Relaxed structures from a DFT study of the reaction Cl* + H* → HCl(g) (recombinative desorption) at two neighbouring top atoms (Ge-Cl and Ge-H) on otherwise H-covered Si(111)

They can include metastable forms and reference structures, such as a clean host or a free molecule. Learned potentials proposed many of the starting structures, and made any amorphous part.

A slab (ClGe2H17Si70), relaxed in r2SCAN+rVV10 with the first 27 atoms held:
90
Lattice="11.5311 0 0 -5.7655 9.9862 0 0 0 27.5" pbc="T T F"
H 0 0 6
H 3.844 0 6
H 7.687 0 6
H -1.922 3.329 6
H 1.922 3.329 6
H 5.765 3.329 6
H -3.844 6.657 6
H 0 6.657 6
H 3.844 6.657 6
Si 0 0 7.49
Si 3.844 0 7.49
Si 7.687 0 7.49
Si -1.922 3.329 7.49
Si 1.922 3.329 7.49
Si 5.765 3.329 7.49
Si -3.844 6.657 7.49
Si 0 6.657 7.49
Si 3.844 6.657 7.49
Si 0 2.219 8.275
Si 3.844 2.219 8.275
Si 7.687 2.219 8.275
Si -1.922 5.548 8.275
Si 1.922 5.548 8.275
Si 5.766 5.548 8.275
Si -3.844 8.877 8.275
Si 0 8.877 8.275
Si 3.844 8.877 8.275
Si -0.001 2.218 10.624
Si 3.845 2.219 10.625
Si 7.688 2.22 10.625
Si -1.923 5.548 10.625
Si 1.923 5.549 10.625
Si 5.766 5.548 10.623
Si -3.844 8.878 10.621
Si -0.001 8.878 10.625
Si 3.844 8.877 10.624
Si 1.923 1.108 11.408
Si 5.767 1.11 11.411
Si 9.61 1.11 11.413
Si 0 4.438 11.412
Si 3.845 4.438 11.411
Si 7.688 4.439 11.41
Si -1.922 7.768 11.406
Si 1.922 7.769 11.412
Si 5.767 7.767 11.405
Si 1.924 1.107 13.76
Si 5.767 1.11 13.765
Si 9.609 1.11 13.768
Si -0.001 4.437 13.768
Si 3.847 4.439 13.763
Si 7.686 4.439 13.763
Si -1.926 7.772 13.756
Si 1.922 7.771 13.767
Si 5.772 7.772 13.756
Si 1.924 3.325 14.542
Si -0.005 6.661 14.541
Si 3.851 6.66 14.541
Si 0.002 0 14.552
Si 3.845 0.001 14.553
Si 7.689 0.002 14.556
Si -1.923 3.33 14.554
Si 5.768 3.329 14.554
Si -3.843 6.658 14.551
Si 3.844 0.002 16.905
Si 7.689 0.001 16.909
Si 1.945 3.29 16.891
Si 5.766 3.331 16.906
Si 9.589 3.344 16.903
Si -3.843 6.659 16.905
Si -0.046 6.685 16.892
Si 3.893 6.686 16.892
Si 5.769 9.964 16.903
Ge 1.927 5.555 17.593
Ge -0.007 2.214 17.7
Si 3.859 2.213 17.68
Si 7.684 2.221 17.672
Si 5.778 5.546 17.678
Si -1.933 5.551 17.678
Si -3.839 8.873 17.672
Si -0.002 8.887 17.678
Si 3.847 8.884 17.679
H 0.007 2.214 19.236
H 3.847 2.213 19.174
H 7.687 2.227 19.167
H -1.931 5.558 19.172
H 5.776 5.555 19.171
H -3.841 8.872 19.167
H -0.008 8.88 19.172
H 3.857 8.875 19.173
Cl 1.926 5.558 19.792
